Relaxed crystal structures

Lu2Hf2N3 (C2/m), relaxed in r2SCAN:
{"group": "C2/m", "cell": {"a": 11.124, "b": 3.307, "c": 5.603, "beta": 104.43}, "sites": [["Lu", "4i", 0.3789, 0, 0.1428], ["Hf", "4i", 0.1373, 0, 0.3561], ["N", "2a", 0, 0, 0], ["N", "4i", 0.2504, 0, 0.7467]]}

HfTa2N2 (R-3m), relaxed in r2SCAN:
{"group": "R-3m", "cell": {"a": 3.097, "c": 22.843}, "sites": [["Hf", "3a", 0, 0, 0], ["Ta", "6c", 0, 0, 0.2197], ["N", "6c", 0, 0, 0.3916]]}

HfTa5N3 (Cm), relaxed in r2SCAN:
{"group": "Cm", "cell": {"a": 5.322, "b": 9.248, "c": 4.952, "beta": 89.68}, "sites": [["Hf", "2a", 0.3333, 0, 0.25], ["Ta", "4b", 0.8305, 0.1667, 0.2491], ["Ta", "2a", 0.6675, 0, 0.7502], ["Ta", "4b", 0.165, 0.1689, 0.7599], ["N", "2a", 0.9945, 0, 0.9981], ["N", "4b", -0.0005, 0.3306, 0.5064]]}

HfTa2N2 (R-3m), relaxed in r2SCAN:
{"group": "R-3m", "cell": {"a": 3.017, "c": 24.538}, "sites": [["Hf", "3a", 0, 0, 0], ["Ta", "6c", 0, 0, 0.117], ["N", "6c", 0, 0, 0.3945]]}

HfTa2N2 (P63/mmc), relaxed in r2SCAN:
{"group": "P6_3/mmc", "cell": {"a": 3.08, "c": 15.381}, "sites": [["Hf", "2c", "1/3", "2/3", 0.25], ["Ta", "4f", "1/3", "2/3", 0.5772], ["N", "4e", 0, 0, 0.1582]]}

Hf2N (P-3m1), relaxed in PBEsol:
{"group": "P-3m1", "cell": {"a": 3.206, "c": 5.126}, "sites": [["Hf", "2d", "1/3", "2/3", 0.246], ["N", "1a", 0, 0, 0]]}

HfTaN (P3m1), relaxed in PBEsol:
{"group": "P3m1", "cell": {"a": 3.127, "c": 4.979}, "sites": [["Hf", "1b", "1/3", "2/3", 0.265], ["Ta", "1c", "2/3", "1/3", 0.7594], ["N", "1a", 0, 0, 0.0057]]}

Hf2Ta2N3 (I4/mmm), relaxed in PBEsol:
{"group": "I4/mmm", "cell": {"a": 4.458, "c": 8.606}, "sites": [["Ta", "4c", 0, 0.5, 0], ["Hf", "4e", 0, 0, 0.2526], ["N", "2a", 0, 0, 0], ["N", "4d", 0, 0.5, 0.25]]}

Hf2N (Fd-3m), relaxed in r2SCAN:
{"group": "Fd-3m", "origin": 2, "cell": {"a": 9.031}, "sites": [["Hf", "32e", 0.2488, 0.2488, 0.2488], ["N", "16c", 0, 0, 0]]}

Hf2TaN2 (R3m), relaxed in PBEsol:
{"group": "R3m", "cell": {"a": 3.144, "c": 22.79}, "sites": [["Hf", "3a", 0, 0, 0], ["Hf", "3a", 0, 0, 0.2186], ["Ta", "3a", 0, 0, 0.778], ["N", "3a", 0, 0, 0.391], ["N", "3a", 0, 0, 0.6097]]}
